Relaxed surfaces of InTe4Ca3Tl (P3m1)

Miller indices refer to the conventional cell with roughly a = 4.5 Å, c = 16.8 Å. A slab's termination, or an adsorbate's site, needn't be the most stable one. Unless it was free, the lattice is the bulk crystal's, which may come from another functional.

A (0001) slab (3 Ca, 1 In, 4 Te and 1 Tl atoms), relaxed in r2SCAN with the first 3 atoms held:
9
Lattice="4.5498 0 0 -2.2749 3.9402 0 0 0 29.6013" pbc="T T F"
Te 0 2.627 12.926
Ca 0 0 14.789
Te 2.275 1.313 16.585
In 0 2.627 7.446
Te 0 0 9.267
Ca 2.275 1.313 11.106
Ca 0 2.627 18.418
Te 0 0 20.237
Tl 2.275 1.313 22.096

A (10-12) slab (9 Ca, 3 In, 12 Te and 3 Tl atoms), relaxed in r2SCAN with the first 11 atoms held:
27
Lattice="4.5498 0 0 0 18.5339 0 0 0 25.4629" pbc="T T F"
In 0 13.856 10.82
Tl 2.275 11.312 11.076
Te 0 9.077 11.478
Ca 2.275 6.897 11.904
Te 0 4.652 12.301
Ca 2.275 2.469 12.727
Te 0 0.224 13.123
Ca 2.275 16.576 13.549
Te 0 14.315 13.938
In 2.275 12.181 14.387
Tl 0 9.636 14.643
Tl 0 12.785 7.641
Te 2.275 10.6 7.916
Ca 0 8.453 8.478
Te 2.275 6.221 8.697
Ca 0 4.085 9.275
Te 2.275 1.829 9.524
Ca 0 18.236 10.097
Te 2.275 15.957 10.392
Te 2.275 7.403 15.097
Ca 0 5.224 15.333
Te 2.275 3.031 15.919
Ca 0 0.841 16.149
Te 2.275 17.187 16.745
Ca 0 15.007 16.936
Te 2.275 12.789 17.449
In 0 10.671 17.833

A (10-13) slab (12 Ca, 4 In, 16 Te and 4 Tl atoms), relaxed in r2SCAN with the first 18 atoms held:
36
Lattice="4.5498 0 0 2.2749 20.5215 0 0 0 24.8727" pbc="T T F"
Te 4.55 6.685 10.738
Tl 2.275 8.955 10.731
Te 4.55 2.184 10.78
Ca 2.275 4.463 10.779
Te 2.275 18.202 10.82
Ca 4.55 20.482 10.819
In 4.55 11.505 10.921
Te 2.275 13.685 10.85
Ca 4.55 15.98 10.86
Ca 4.55 2.194 14
Te 2.275 4.415 13.959
Tl 4.55 6.686 13.952
Te 4.55 15.932 14.041
Ca 2.275 18.212 14.04
Te 4.55 20.436 14.001
In 2.275 9.236 14.142
Te 4.55 11.415 14.071
Ca 2.275 13.71 14.081
Te 2.273 4.42 7.51
Te 2.271 8.869 7.515
Tl 4.544 11.085 7.619
In 2.279 13.951 7.562
Te 4.551 20.492 7.553
Ca 4.549 2.205 7.702
Ca 4.547 6.645 7.667
Te 4.552 16.066 7.659
Ca 2.277 18.304 7.749
Ca 4.554 11.542 17.149
Ca 4.551 15.969 17.124
Ca 4.549 20.384 17.083
Te 4.549 2.008 17.211
Tl 2.272 4.239 17.268
In 4.559 7.125 17.257
Te 2.282 9.248 17.278
Te 2.278 13.703 17.331
Te 2.275 18.138 17.287
